Relaxed point defects in Cu2HgSiTeS3 (Cm)

Each is one defect in a periodic cell, named by the atoms that it adds and removes. Nearby atoms may have rearranged, and its site needn't be the most stable one. Unless it was free, the lattice is the bulk crystal's, which may come from another functional.

Al in place of one Si atom (AlCu24Hg12S36Si11Te12, charge -1), relaxed in r2SCAN:
96
Lattice="-0.3509 7.9746 -10.6306 -0.3509 -7.9746 -10.6306 -12.2174 0 -5.3019" pbc="T T T"
Hg -10.735 -0.015 -23.902
S -8.609 0.002 -22.6
Te -5.018 0.001 -22.534
Cu -12.742 -2.2 -21.245
Cu -8.743 -1.811 -21.223
Cu -8.74 1.814 -21.221
S -6.742 -2.271 -20.136
S -10.78 -1.73 -20.095
S -10.783 1.724 -20.1
S -6.74 2.267 -20.131
Si -10.821 -0.003 -18.819
Si -2.781 -0.002 -18.835
Hg -10.611 -4.003 -18.682
Hg -6.592 -0.01 -18.712
Hg -10.612 3.984 -18.684
S -8.401 -3.967 -17.406
S -12.419 0.001 -17.363
S -4.393 0.002 -17.393
S -8.402 3.969 -17.406
Te -4.856 -3.969 -17.256
Te -4.855 3.977 -17.254
Te -8.882 0.002 -17.224
Te -0.864 0.002 -17.224
Cu -8.561 -5.753 -15.965
Cu -8.558 5.758 -15.964
Cu -12.538 -6.191 -15.923
Cu -8.532 -2.195 -15.931
Cu -12.557 -1.794 -15.93
Cu -4.542 -1.785 -15.941
Cu -12.554 1.797 -15.93
Cu -4.538 1.789 -15.938
Cu -8.538 2.199 -15.934
Cu -0.53 2.203 -15.945
Cu -12.546 6.192 -15.926
S -6.566 -6.189 -14.908
S -6.566 6.185 -14.902
S -10.565 -5.724 -14.787
S -10.573 -2.267 -14.805
S -2.559 -2.26 -14.809
S -6.56 -1.74 -14.787
S -6.564 1.736 -14.792
S -10.572 2.263 -14.802
S -2.557 2.256 -14.804
S -10.57 5.717 -14.794
Si -10.621 -3.995 -13.515
Si -2.618 -3.989 -13.522
Si -6.618 -0.002 -13.533
Si -10.622 3.99 -13.515
Si -2.618 3.985 -13.522
Hg -6.417 -4.117 -13.432
Hg -10.419 -0.01 -13.375
Hg -2.401 -0.01 -13.375
Hg -6.415 4.1 -13.434
S -12.222 -3.982 -12.059
S -4.221 -3.984 -12.078
S -8.217 0.002 -12.074
S -12.223 3.984 -12.058
S -4.22 3.987 -12.077
Te -8.691 -3.977 -11.914
Te -0.687 -3.991 -11.916
Te -4.698 0.002 -11.913
Te -8.69 3.982 -11.914
Te -0.687 3.994 -11.916
Cu -4.349 -5.781 -10.631
Cu -12.38 -2.198 -10.611
Cu -4.35 -2.198 -10.634
Cu -8.362 -1.782 -10.628
Cu -8.358 1.785 -10.626
Cu -12.384 2.2 -10.613
Cu -4.355 2.2 -10.635
Cu -4.343 5.783 -10.628
S -2.358 -6.257 -9.497
S -6.383 -2.261 -9.498
S -10.394 -1.723 -9.494
S -2.371 -1.729 -9.497
S -10.397 1.719 -9.497
S -2.374 1.725 -9.501
S -6.38 2.256 -9.494
S -2.357 6.252 -9.491
Si -6.44 -3.992 -8.215
Si -10.455 -0.002 -8.205
Si -2.421 -0.002 -8.218
Si -6.441 3.987 -8.216
Hg -2.197 -4.016 -8.067
Hg -2.197 3.996 -8.067
Hg -6.227 -0.01 -8.039
S -4.015 0.002 -6.762
S -12.044 0 -6.747
Te -8.534 0.004 -6.594
Te -0.498 0.001 -6.603
Cu -4.165 -1.795 -5.332
Cu -4.16 1.802 -5.336
S -2.199 -2.272 -4.183
S -2.196 2.269 -4.18
Al -6.301 -0.001 -2.915
Hg -2.051 -0.008 -2.705

Al in place of one Si atom (AlCu24Hg12S36Si11Te12, charge +1), loosely relaxed in r2SCAN:
96
Lattice="-0.3509 7.9746 -10.6306 -0.3509 -7.9746 -10.6306 -12.2174 0 -5.3019" pbc="T T T"
Hg -10.761 -0.019 -23.924
S -8.626 -0.001 -22.618
Te -5.013 0.001 -22.526
Cu -12.737 -2.202 -21.251
Cu -12.738 2.198 -21.25
Cu -8.737 -1.804 -21.23
Cu -8.729 1.804 -21.235
S -6.734 -2.269 -20.143
S -10.777 -1.736 -20.107
S -10.774 1.719 -20.112
S -6.733 2.268 -20.143
Si -10.827 -0.008 -18.828
Si -2.788 -0.002 -18.847
Hg -10.628 -4.007 -18.689
Hg -6.603 -0.004 -18.713
Hg -10.624 3.98 -18.691
S -8.409 -3.964 -17.416
S -12.425 0 -17.377
S -4.4 0.001 -17.407
S -8.407 3.968 -17.419
Te -4.855 -3.964 -17.267
Te -4.857 3.973 -17.259
Te -8.888 0 -17.23
Te -0.873 -0.001 -17.229
Cu -8.552 -5.745 -15.968
Cu -4.536 -1.781 -15.95
Cu -8.549 5.754 -15.969
Cu -12.537 -6.191 -15.926
Cu -8.534 -2.194 -15.943
Cu -12.555 -1.792 -15.938
Cu -12.555 1.792 -15.938
Cu -4.529 1.784 -15.945
Cu -8.54 2.198 -15.944
Cu -12.544 6.191 -15.931
S -6.557 -6.172 -14.911
S -6.56 6.174 -14.908
S -10.563 -5.728 -14.797
S -10.574 -2.271 -14.816
S -2.557 -2.266 -14.821
S -6.562 -1.733 -14.81
S -6.563 1.725 -14.816
S -10.574 2.263 -14.815
S -2.552 2.264 -14.817
S -10.566 5.716 -14.809
Si -10.629 -3.994 -13.521
Si -2.625 -3.992 -13.532
Si -6.623 -0.001 -13.536
Si -10.627 3.984 -13.525
Si -2.622 3.989 -13.532
Hg -6.427 4.059 -13.455
Hg -6.433 -4.072 -13.446
Hg -10.431 -0.01 -13.38
Hg -2.407 -0.009 -13.381
S -12.23 -3.987 -12.069
S -4.233 -3.991 -12.093
S -8.225 -0.001 -12.084
S -12.229 3.985 -12.07
S -4.231 3.989 -12.094
Te -8.697 -3.984 -11.915
Te -0.697 -3.993 -11.919
Te -4.703 0.002 -11.917
Te -8.694 3.987 -11.919
Te -0.693 3.993 -11.92
Cu -4.337 -5.78 -10.635
Cu -12.38 -2.201 -10.614
Cu -4.35 -2.206 -10.64
Cu -8.363 -1.783 -10.629
Cu -8.362 1.786 -10.631
Cu -12.385 2.203 -10.618
Cu -4.361 2.209 -10.639
Cu -4.333 5.781 -10.635
S -2.358 -6.252 -9.503
S -6.383 -2.259 -9.508
S -10.395 -1.724 -9.499
S -2.373 -1.727 -9.509
S -10.398 1.723 -9.505
S -2.377 1.724 -9.516
S -6.387 2.252 -9.503
S -2.357 6.248 -9.502
Si -6.444 -3.987 -8.223
Si -10.459 -0.002 -8.213
Si -2.425 -0.002 -8.227
Si -6.447 3.98 -8.225
Hg -2.205 -3.987 -8.071
Hg -6.238 -0.016 -8.053
Hg -2.201 3.97 -8.079
S -12.052 0.001 -6.756
S -4.025 0.002 -6.776
Te -8.534 0.007 -6.599
Te -0.506 0.001 -6.609
Cu -4.167 -1.797 -5.336
Cu -4.161 1.813 -5.349
S -2.198 -2.261 -4.193
S -2.198 2.261 -4.192
Al -6.311 -0.001 -2.929
Hg -2.058 -0.007 -2.714

One interstitial H atom (Cu12HHg6S18Si6Te6, charge +1), loosely relaxed in r2SCAN:
49
Lattice="3.8385 7.9746 -5.3198 -3.8385 7.9746 5.3198 8.2034 -3.9873 5.3064" pbc="T T T"
Hg 6.084 7.241 -2.438
S 4.162 3.992 -1.503
Te 3.733 8.07 -1.4
Cu 4.045 2.223 -0.058
Cu 4.038 5.86 -0.102
Cu 8.008 6.176 -0.087
Cu 4.051 10.221 -0.015
S 1.941 2.411 1.045
S 9.997 5.698 1.048
S 1.968 13.534 1.037
S 5.997 1.719 1.087
S 10.046 2.234 1.062
S 1.992 5.786 1.056
S 5.992 6.236 1.089
S 6.004 9.692 1.097
S 1.995 10.127 1.078
H 2.036 1.532 2.047
Si 9.979 3.962 2.315
Si 5.957 -0.012 2.357
Si 1.919 4.16 2.425
Si 5.941 7.96 2.372
Si 1.926 11.832 2.36
Hg 6.173 3.981 2.545
Hg 2.121 7.968 2.63
S 0.308 4.028 3.83
S 8.39 3.996 3.783
S 4.349 7.973 3.839
S 4.391 0.049 3.867
Te 7.888 0.052 3.962
Te 3.853 4.002 3.987
Te 7.879 7.956 3.968
Te 3.856 11.923 3.976
Te -0.193 7.978 4.054
Cu 8.148 -2.159 5.203
Cu 8.211 10.165 5.216
Cu 4.201 1.831 5.34
Cu 8.205 2.254 5.255
Cu 0.208 5.782 5.329
Cu 8.219 5.761 5.263
Cu 4.21 6.19 5.286
Cu 4.216 9.752 5.308
S 6.19 2.266 6.408
S 6.192 5.702 6.399
S 2.178 6.225 6.431
Si 6.13 3.987 7.69
Hg 6.306 -0.023 7.816
Hg 6.331 7.927 7.82
Hg 2.325 3.951 7.889
S 4.525 3.994 9.143

One interstitial H atom (Cu12HHg6S18Si6Te6, charge -1), relaxed in r2SCAN:
49
Lattice="3.8385 7.9746 -5.3198 -3.8385 7.9746 5.3198 8.2034 -3.9873 5.3064" pbc="T T T"
Hg 6.007 7.838 -2.7
Hg 2.022 4.005 -2.608
Te 3.674 7.997 -1.315
S 4.181 4.028 -1.219
Cu 8.023 6.085 -0.088
Cu 0.078 9.681 -0.06
Cu 0.025 1.802 0.01
Cu 0.021 6.19 -0.022
Cu 4.071 10.2 -0.008
Cu 4.002 2.18 0.064
Cu 3.991 5.862 0.116
S 2.012 13.757 1.047
S 6.02 1.706 1.099
S 10.034 2.251 1.066
S 10.006 5.693 1.076
S 6.017 6.238 1.12
S 6.035 9.681 1.105
S 2.03 10.153 1.058
S 1.969 2.233 1.183
S 1.95 5.74 1.184
H 0.097 11.942 1.441
Si 1.432 11.955 2.164
Si 9.974 3.957 2.343
Si 5.956 -0.014 2.377
Si 1.928 3.984 2.415
Si 5.971 7.968 2.379
Hg 6.142 3.949 2.521
Hg 2.167 8.069 2.629
Hg 6.063 11.935 2.707
S 8.359 3.948 3.784
S 4.38 -0.011 3.867
S 0.336 4.004 3.875
S 4.384 7.995 3.86
Te 3.646 11.966 3.862
Te 7.867 -0.001 4.007
Te 3.868 4 4.013
Te -0.169 7.984 4.019
Te 7.881 7.965 3.995
Cu 4.206 9.877 5.241
Cu 8.253 10.247 5.226
Cu 4.233 1.796 5.315
Cu 0.228 5.793 5.331
Cu 4.246 6.214 5.308
S 6.202 2.239 6.434
S 6.227 5.705 6.407
S 2.206 6.249 6.431
Si 6.135 3.992 7.672
Hg 6.345 -0.064 7.876
S 4.517 4.033 9.109

One interstitial Zn atom (Cu12Hg6S18Si6Te6Zn), loosely relaxed in r2SCAN:
49
Lattice="3.8385 7.9746 -5.3198 -3.8385 7.9746 5.3198 8.2034 -3.9873 5.3064" pbc="T T T"
Te 3.593 8.022 -1.272
S 4.464 4.036 -1.137
Cu 3.983 2.154 0.047
Cu 8 6.171 0.021
Cu 3.976 10.205 0.026
Cu 3.981 5.895 0.091
Cu -0.036 9.843 0.14
Cu -0.005 14.153 0.15
S 1.923 2.248 1.088
S 9.922 2.535 1.063
S 1.923 5.689 1.107
S 10.013 5.853 1.114
S 5.967 9.673 1.13
S 5.929 1.663 1.19
S 5.991 6.255 1.168
S 1.989 10.259 1.224
S 2.006 13.667 1.224
Hg -0.932 12.084 2.112
Si 1.838 3.956 2.383
Si 9.888 4.138 2.394
Si 5.975 7.97 2.434
Si 5.82 -0.044 2.488
Hg 2.088 7.925 2.547
Hg 2.022 0.038 2.579
Hg 6.131 3.997 2.614
Hg 6.212 11.837 2.648
Si 2.047 11.965 2.564
S 4.308 7.989 3.85
S 4.197 -0.024 3.886
Te 7.874 -0.036 3.889
S 0.292 3.999 3.89
S 8.318 4.078 3.882
Te 3.773 3.908 3.954
Te -0.204 7.98 3.99
Te 7.869 8.009 4.056
Te 3.974 11.91 4.106
Cu 3.825 6.17 5.108
Cu 8.178 -2.192 5.243
Cu 8.22 2.182 5.183
Cu 4.169 1.755 5.348
Cu 0.115 5.801 5.32
Cu 4.156 9.632 5.461
S 6.001 5.315 6.194
S 6.199 2.103 6.392
S 2.046 6.184 6.518
Zn 5.008 7.399 6.879
Si 6.074 3.818 7.68
Hg 6.308 -0.006 7.859
S 4.558 3.914 9.21

One interstitial Zn atom (Cu12Hg6S18Si6Te6Zn, charge +1, atomic moments summing to 0.7 μB), loosely relaxed in r2SCAN:
49
Lattice="3.8385 7.9746 -5.3198 -3.8385 7.9746 5.3198 8.2034 -3.9873 5.3064" pbc="T T T"
Hg 1.933 11.896 -2.648
S 4.335 4.101 -1.335
Te 3.648 8.006 -1.271
Cu 4.005 2.195 -0.069
Cu 8.055 6.248 0.005
Cu 4.02 10.18 0.038
Cu 0.068 14.173 0.02
Cu 4.025 5.885 0.133
Cu 0.057 9.728 0.086
S 9.994 2.569 0.935
S 5.974 1.717 1.092
S 1.985 2.222 1.093
S 1.943 5.631 1.083
S 10.047 5.845 1.118
S 6.014 9.674 1.139
S 2.018 13.751 1.147
S 6.042 6.248 1.161
S 1.979 10.242 1.284
Si 5.945 -0.003 2.388
Si 1.915 3.923 2.406
Si 9.958 4.12 2.388
Si 5.991 7.969 2.442
Si 2.031 12.058 2.453
Hg 2.121 0.05 2.64
Hg 6.155 3.95 2.573
Zn -0.423 10.268 2.59
Hg 2.28 7.611 2.685
S 4.345 0.011 3.831
S 8.364 4.003 3.846
Te 7.923 -0.046 3.908
S 0.335 3.983 3.895
S 4.392 8.005 3.923
Te 3.845 3.963 4
Te -0.146 7.916 3.952
Te 3.944 12.037 4.017
Te 7.856 7.96 4.122
Cu 8.182 2.131 5.198
Cu 8.213 -2.197 5.262
Cu 4.187 1.765 5.308
Cu 4.179 6.18 5.284
Cu 4.128 9.829 5.289
Cu 0.222 5.682 5.423
S 6.129 5.386 6.315
S 6.189 2.017 6.402
S 2.182 6.248 6.429
Hg 6.275 8.362 7.531
Si 6.07 3.731 7.646
Hg 2.364 3.957 7.863
S 4.554 3.937 9.144

One interstitial Zn atom (Cu24Hg12S36Si12Te12Zn, charge +2), relaxed in r2SCAN:
97
Lattice="-0.3509 7.9746 -10.6306 -0.3509 -7.9746 -10.6306 -12.2174 0 -5.3019" pbc="T T T"
Hg -10.742 0.045 -23.958
S -8.557 0.03 -22.674
Te -5.04 0.037 -22.559
Cu -8.695 -1.74 -21.209
Cu -8.716 1.816 -21.225
Cu -12.738 2.197 -21.207
S -6.704 -2.229 -20.097
S -10.745 -1.703 -20.101
S -10.751 1.729 -20.105
S -6.735 2.269 -20.116
Si -10.813 0.014 -18.805
Si -2.782 0.121 -18.842
Hg -10.593 -4.009 -18.729
Hg -6.611 0.053 -18.674
Hg -10.604 3.93 -18.643
S -8.413 -3.97 -17.386
S -12.42 -0.001 -17.356
S -4.384 -0.006 -17.401
S -8.404 3.991 -17.358
Te -8.896 0.003 -17.189
Te -0.848 0.033 -17.244
Te -4.888 3.962 -17.182
Te -4.93 -4.082 -17.146
Cu -12.553 -6.182 -15.956
Cu -8.543 -5.769 -15.952
Cu -4.566 -1.803 -15.964
Cu -8.494 5.815 -15.972
Cu -12.481 6.233 -15.986
Cu -8.528 -2.185 -15.916
Cu -12.546 1.79 -15.919
Cu -4.523 1.752 -15.917
Cu -8.533 2.186 -15.934
Cu -0.549 -2.079 -15.82
S -10.608 -2.364 -14.875
S -6.564 -6.269 -14.831
S -10.576 -5.747 -14.826
S -2.587 -2.262 -14.822
S -6.562 -1.716 -14.774
S -6.562 1.73 -14.784
S -2.547 2.247 -14.782
S -10.527 5.813 -14.837
S -6.554 6.251 -14.796
S -10.586 2.293 -14.673
Si -2.608 -4.006 -13.559
Si -10.638 -4.058 -13.516
Si -6.584 0.01 -13.499
Si -2.594 3.965 -13.493
Si -10.551 4.129 -13.54
Hg -6.426 -4.035 -13.389
Hg -2.399 -0.018 -13.369
Hg -6.388 3.994 -13.381
Hg -10.249 -0.5 -13.217
S -12.241 -4.015 -12.065
S -4.214 -4.006 -12.121
S -12.263 4.101 -12.14
Te -0.672 -4.01 -11.97
S -8.166 0.045 -12.006
S -4.197 4.002 -12.047
Te -8.712 -3.98 -11.914
Te -4.668 0.004 -11.867
Te -0.68 3.997 -11.865
Te -8.681 4.056 -11.886
Cu -4.368 -2.244 -10.664
Cu -0.37 -1.827 -10.683
Cu -12.39 2.199 -10.691
Cu -4.362 5.817 -10.66
Cu -4.371 -5.751 -10.633
Cu -8.35 -1.789 -10.621
Cu -8.339 1.853 -10.609
Cu -4.359 2.234 -10.61
Cu -12.306 -2.383 -10.469
S -10.407 1.718 -9.563
S -2.331 6.443 -9.623
S -2.374 -6.172 -9.531
S -6.377 -2.298 -9.505
S -10.362 -1.751 -9.46
S -2.383 -1.837 -9.524
S -6.374 2.288 -9.474
S -2.379 1.649 -9.399
Si -6.446 -3.997 -8.18
Si -2.487 -0.167 -8.213
Si -10.453 0.014 -8.234
Si -6.459 4.016 -8.197
Hg -6.257 -0.045 -8.117
Hg -2.254 -4.035 -8.006
Zn -0.483 2.106 -8.044
Hg -2.495 4.639 -7.957
S -4.057 -0.083 -6.761
S -12.058 0.029 -6.795
Te -0.487 -0.126 -6.605
Te -8.526 0.033 -6.629
Cu -4.163 -1.822 -5.268
Cu -4.157 1.673 -5.286
S -2.168 -2.292 -4.166
S -2.178 2.253 -4.233
Si -6.274 0.002 -2.884
Hg -2.056 -0.015 -2.766

One interstitial Li atom (Cu12Hg6LiS18Si6Te6, charge -1), loosely relaxed in r2SCAN:
49
Lattice="3.8385 7.9746 -5.3198 -3.8385 7.9746 5.3198 8.2034 -3.9873 5.3064" pbc="T T T"
Hg 5.983 7.753 -2.571
Te 3.62 8.016 -1.299
S 4.613 4.034 -0.751
Li 2.28 4.029 -0.545
Cu 8.009 6.138 -0.042
Cu 3.934 2.052 0.147
Cu 3.988 10.19 0.064
Cu 3.962 5.995 0.237
S 9.926 2.436 0.99
S 10.011 5.793 1.079
S 6.002 9.69 1.114
S 1.926 10.265 1.138
S 1.904 13.706 1.141
S 5.971 1.676 1.152
S 1.876 2.228 1.21
S 1.879 5.728 1.232
S 6.037 6.288 1.202
Hg -1.06 11.924 2.03
Si 9.912 4.037 2.326
Si 5.972 -0.047 2.401
Si 5.972 8.018 2.435
Hg 6.12 3.942 2.545
Si 1.849 3.968 2.472
Si 1.538 11.988 2.489
Hg 2.154 8.234 2.729
Te 8.075 -0.033 3.688
S 8.337 3.973 3.808
S 4.378 0 3.877
S 0.269 3.991 3.934
S 4.364 8.006 3.9
Te 3.778 11.989 3.892
Te 3.819 3.989 3.999
Te -0.206 7.953 4
Te 7.88 8 4.04
Cu 8.175 -2.099 5.21
Cu 8.191 2.081 5.162
Cu 4.201 1.805 5.309
Cu 8.207 5.728 5.279
Cu 4.122 6.201 5.29
Cu 4.098 9.859 5.279
Cu 8.176 10.251 5.29
Cu 0.106 5.79 5.378
S 6.097 5.495 6.266
S 6.205 2.134 6.394
S 2.112 6.247 6.414
Si 6.098 3.907 7.622
Hg 6.317 -0.033 7.83
Hg 2.309 3.982 7.968
S 4.55 3.998 9.122

One interstitial Li atom (Cu24Hg12LiS36Si12Te12, charge +1), loosely relaxed in r2SCAN:
97
Lattice="-0.3509 7.9746 -10.6306 -0.3509 -7.9746 -10.6306 -12.2174 0 -5.3019" pbc="T T T"
Hg -10.767 0.023 -24.012
S -8.575 0.009 -22.705
Te -5.054 0.051 -22.567
Cu -8.727 -1.779 -21.258
Cu -8.724 1.791 -21.253
Cu -12.734 2.193 -21.231
S -6.735 -2.25 -20.137
S -10.766 -1.702 -20.138
S -10.755 1.729 -20.117
S -6.741 2.281 -20.137
Si -2.793 0.147 -18.864
Si -10.823 0.008 -18.827
Hg -10.578 -3.969 -18.721
Hg -6.615 0.035 -18.703
Hg -10.624 3.955 -18.654
S -8.38 -3.979 -17.402
S -12.416 0.014 -17.362
S -4.394 0.026 -17.419
S -8.405 3.986 -17.385
Te -0.863 0.017 -17.259
Te -4.864 -4 -17.235
Te -8.892 0.001 -17.223
Te -4.888 3.992 -17.21
Cu -12.549 -6.15 -15.959
Cu -8.561 -5.765 -15.964
Cu -0.529 -2.195 -15.962
Cu -12.544 -1.803 -15.962
Cu -4.521 -1.764 -15.959
Cu -12.517 6.194 -15.987
Cu -8.535 -2.197 -15.942
Cu -4.536 1.79 -15.934
Cu -8.546 2.195 -15.939
Cu -8.545 5.771 -15.931
S -6.593 -6.244 -14.821
S -10.58 -5.701 -14.821
S -10.577 -2.266 -14.819
S -2.55 -2.231 -14.825
S -6.551 -1.706 -14.827
S -6.568 1.728 -14.805
S -10.585 2.258 -14.812
S -2.554 2.26 -14.813
S -10.588 5.71 -14.8
S -6.569 6.241 -14.796
Si -2.605 -3.969 -13.569
Si -10.636 -3.985 -13.52
Si -6.606 0.004 -13.518
Si -10.641 3.975 -13.528
Si -2.614 3.969 -13.509
Hg -6.432 -3.952 -13.392
Hg -10.383 0 -13.402
Hg -2.393 0.036 -13.353
Hg -6.418 3.966 -13.362
S -12.228 -4.001 -12.055
S -4.211 -3.982 -12.13
S -8.209 -0.008 -12.068
S -12.266 3.94 -12.056
S -4.213 3.967 -12.053
Te -0.67 -3.979 -11.977
Te -8.712 -3.988 -11.913
Te -4.69 0.017 -11.895
Te -8.727 3.993 -11.901
Te -0.703 3.967 -11.882
Cu -4.374 -2.214 -10.665
Cu -4.398 5.804 -10.703
Cu -4.369 -5.728 -10.643
Cu -12.363 -2.251 -10.565
Cu -8.367 -1.796 -10.621
Cu -8.33 1.785 -10.637
Cu -0.388 1.775 -10.565
Cu -12.314 2.113 -10.583
Cu -4.304 2.197 -10.565
S -2.376 -1.809 -9.552
S -2.39 6.463 -9.643
S -2.374 -6.137 -9.533
S -6.386 -2.262 -9.503
S -10.388 -1.749 -9.472
S -10.357 1.71 -9.492
S -6.371 2.26 -9.49
S -2.375 1.711 -9.348
Si -2.428 -0.12 -8.258
Si -6.451 -3.98 -8.203
Si -10.44 -0.018 -8.206
Si -6.443 3.995 -8.236
Hg -6.239 -0.022 -8.059
Hg -2.225 -3.964 -8.001
Hg -2.219 4.676 -7.952
S -12.048 0.025 -6.765
S -4.012 -0.031 -6.763
Li -2.18 2.223 -6.843
Te -0.481 -0.092 -6.631
Te -8.529 -0.002 -6.583
Cu -4.188 -1.789 -5.292
Cu -4.221 1.759 -5.262
S -2.202 -2.294 -4.187
S -2.188 2.236 -4.195
Si -6.283 0.001 -2.903
Hg -2.036 -0.109 -2.728

One interstitial O atom (Cu12Hg6OS18Si6Te6, charge -2), loosely relaxed in r2SCAN:
49
Lattice="3.8385 7.9746 -5.3198 -3.8385 7.9746 5.3198 8.2034 -3.9873 5.3064" pbc="T T T"
Hg 6.033 7.774 -2.714
Hg 1.977 3.994 -2.605
Te 3.687 8.016 -1.357
S 4.432 3.969 -1.017
Cu 8.048 6.069 -0.112
Cu 0.052 1.775 -0.014
Cu 3.955 5.901 0.046
Cu 0.042 6.224 -0.025
Cu 0.068 9.717 -0.03
Cu 4.074 10.196 -0.006
Cu 0.056 14.209 -0.015
Cu 3.976 2.059 0.081
S 9.993 2.377 1.026
S 6.043 1.695 1.109
S 10.035 5.773 1.067
S 6.029 6.29 1.064
S 6.065 9.708 1.051
S 2.05 10.19 1.068
S 2.06 13.726 1.069
S 1.967 2.205 1.19
S 1.963 5.748 1.183
O -0.129 11.981 1.535
Si 1.342 11.957 2.232
Si 9.956 4.021 2.311
Si 6.023 8.006 2.331
Si 6.012 -0.025 2.352
Si 1.936 3.978 2.386
Hg 6.188 4.021 2.436
Hg -1.852 3.953 2.572
Hg 2.22 8.158 2.621
Hg 6.139 11.915 2.776
S 4.438 -0.014 3.84
S 8.368 3.988 3.782
S 4.435 8.008 3.831
Te 3.714 11.966 3.818
S 0.367 3.995 3.867
Te 3.9 4.003 3.945
Te 7.925 0.003 4.018
Te -0.12 7.939 3.963
Te 7.886 7.983 3.97
Cu 4.257 1.822 5.249
Cu 4.223 6.205 5.243
Cu 4.191 9.888 5.227
Cu 0.25 5.773 5.34
S 6.176 5.591 6.333
S 6.217 2.184 6.416
S 2.234 6.246 6.416
Si 6.151 3.954 7.634
S 4.599 3.989 9.129

One interstitial O atom (Cu12Hg6OS18Si6Te6), loosely relaxed in r2SCAN:
49
Lattice="3.8385 7.9746 -5.3198 -3.8385 7.9746 5.3198 8.2034 -3.9873 5.3064" pbc="T T T"
Hg 2.115 4.166 -2.627
Hg 5.998 7.797 -2.588
S 4.31 3.897 -1.392
Te 3.641 7.866 -1.27
Cu 8.108 6.143 -0.056
Cu 4.024 10.084 -0.051
Cu 4.099 2.073 -0.008
Cu 4.053 5.684 0.065
Cu 0.207 1.779 0.176
S 6.07 1.621 1.109
S 9.999 2.232 1.11
S 1.962 5.548 1.098
S 10.1 5.665 1.061
S 6.066 6.215 1.087
S 6.004 9.694 1.07
S 1.976 10.248 1.064
S 1.943 13.672 1.118
S 2.182 2.052 1.276
Si 5.893 -0.196 2.248
Si 5.958 7.962 2.329
Si 1.965 3.859 2.412
Si 9.969 3.988 2.376
Si 1.979 11.937 2.392
Hg 6.131 3.861 2.498
Hg 2.153 8.087 2.564
O 7.272 -0.654 2.946
S 4.432 -0.034 3.839
S 0.289 3.841 3.768
S 8.33 4.175 3.777
S 4.354 7.925 3.787
Te -0.172 7.921 3.933
Te 7.88 8.071 3.939
Te 3.89 3.992 4
Te 3.946 11.918 3.956
Te 8.29 0.157 4.478
Cu -0.003 5.652 5.127
Cu 4.229 9.704 5.244
Cu 4.195 1.792 5.251
Cu 8.076 2.542 5.267
Cu 8.131 5.93 5.329
Cu 4.171 6.177 5.278
Cu 8.171 10.259 5.253
S 1.967 6.157 6.165
S 6.121 2.402 6.431
S 6.125 5.897 6.484
Hg 6.308 0.022 7.741
Si 6.068 4.133 7.701
Hg 2.37 4.108 7.763
S 4.503 4.117 9.187

One interstitial O atom (Cu12Hg6OS18Si6Te6, charge +2), loosely relaxed in r2SCAN:
49
Lattice="3.8385 7.9746 -5.3198 -3.8385 7.9746 5.3198 8.2034 -3.9873 5.3064" pbc="T T T"
S 4.081 3.91 -1.43
Te 3.692 7.976 -1.297
Cu 0.014 1.824 0.018
Cu 3.955 5.734 -0.028
Cu 8.014 6.301 -0.003
Cu 3.934 10.194 -0.008
Cu 4.181 2.288 0.179
S 2.022 2.316 1.114
S 1.934 5.789 1.143
S 10.002 5.754 1.104
S 5.962 6.3 1.114
S 5.978 9.717 1.087
S 10.047 2.285 1.159
S 1.931 10.147 1.195
S 1.92 13.611 1.153
S 6.129 1.874 1.289
Si 1.906 4.032 2.4
Si 9.949 4.039 2.397
Si 5.943 8.014 2.409
Hg 2.117 -0.003 2.512
Si 5.95 0.087 2.483
Si 1.862 11.898 2.451
Hg 2.229 7.92 2.594
Hg 6.112 4.199 2.68
Hg 6.109 11.743 2.696
O -0.787 8.332 3.045
S 0.235 3.919 3.785
S 4.289 0.084 3.852
S 8.352 4.059 3.853
S 4.396 8.115 3.895
Te 7.874 8.025 3.998
Te 3.796 12.062 4.042
Te 7.866 0.064 4.074
Te 3.777 4.091 4.056
Te 0.319 7.837 4.602
Cu 4.16 1.857 5.279
Cu 8.182 2.307 5.294
Cu 8.188 5.824 5.299
Cu 4.075 6.337 5.283
Cu 8.184 10.254 5.255
Cu 0.105 5.424 5.412
Cu 4.231 9.895 5.355
S 6.047 5.814 6.287
S 6.114 2.349 6.383
S 2.125 6.366 6.491
Si 6.017 4.118 7.601
Hg 6.219 0.103 7.763
Hg 6.254 7.915 7.814
S 4.502 4.064 9.146

One interstitial O atom (Cu12Hg6OS18Si6Te6, charge -1, atomic moments summing to 0.9 μB), loosely relaxed in r2SCAN:
49
Lattice="3.8385 7.9746 -5.3198 -3.8385 7.9746 5.3198 8.2034 -3.9873 5.3064" pbc="T T T"
Hg 1.861 3.978 -2.563
S 4.169 3.98 -1.469
Te 3.703 7.985 -1.289
Cu 8.109 6.228 -0.158
Cu 3.885 2.234 -0.007
Cu 4.067 5.766 -0.009
Cu 0.051 6.239 0.036
Cu -0.002 9.795 0.009
Cu 4.065 10.2 -0.012
Cu 0.032 1.745 0.089
S 6.091 6.226 1.025
S 6.097 9.722 1.022
S 2.031 5.7 1.127
S 10.002 5.688 1.134
S 2 10.24 1.095
S 5.806 1.898 1.163
S 1.968 2.232 1.236
S 10.032 2.258 1.17
S 1.924 13.682 1.187
Si 6.463 -0.003 2.047
Si 5.964 7.975 2.257
Si 1.938 3.995 2.43
Si 9.974 3.978 2.411
Si 1.928 11.935 2.407
Hg 2.096 7.976 2.532
Hg 6.164 4.06 2.59
Hg 2.317 -0.067 2.849
S 4.361 7.979 3.625
S 4.552 0.009 3.774
S 0.311 4.007 3.853
S 8.374 4.004 3.874
Te 7.819 7.984 3.972
Te 3.884 11.886 4.022
Te 3.879 4.074 4.054
Te -0.147 7.979 4.065
Te 7.804 -0.009 4.206
Cu 4.303 1.765 5.182
Cu 0.041 5.762 5.329
Cu 8.183 10.153 5.326
Cu 4.107 6.23 5.441
Cu 4.093 9.736 5.443
O 4.01 7.979 6.416
S 6.206 2.27 6.465
S 6.212 5.7 6.493
S 1.965 6.072 6.487
Si 6.14 3.982 7.748
Hg 6.306 -0.023 7.872
Hg 2.354 3.903 7.918
S 4.544 3.98 9.217
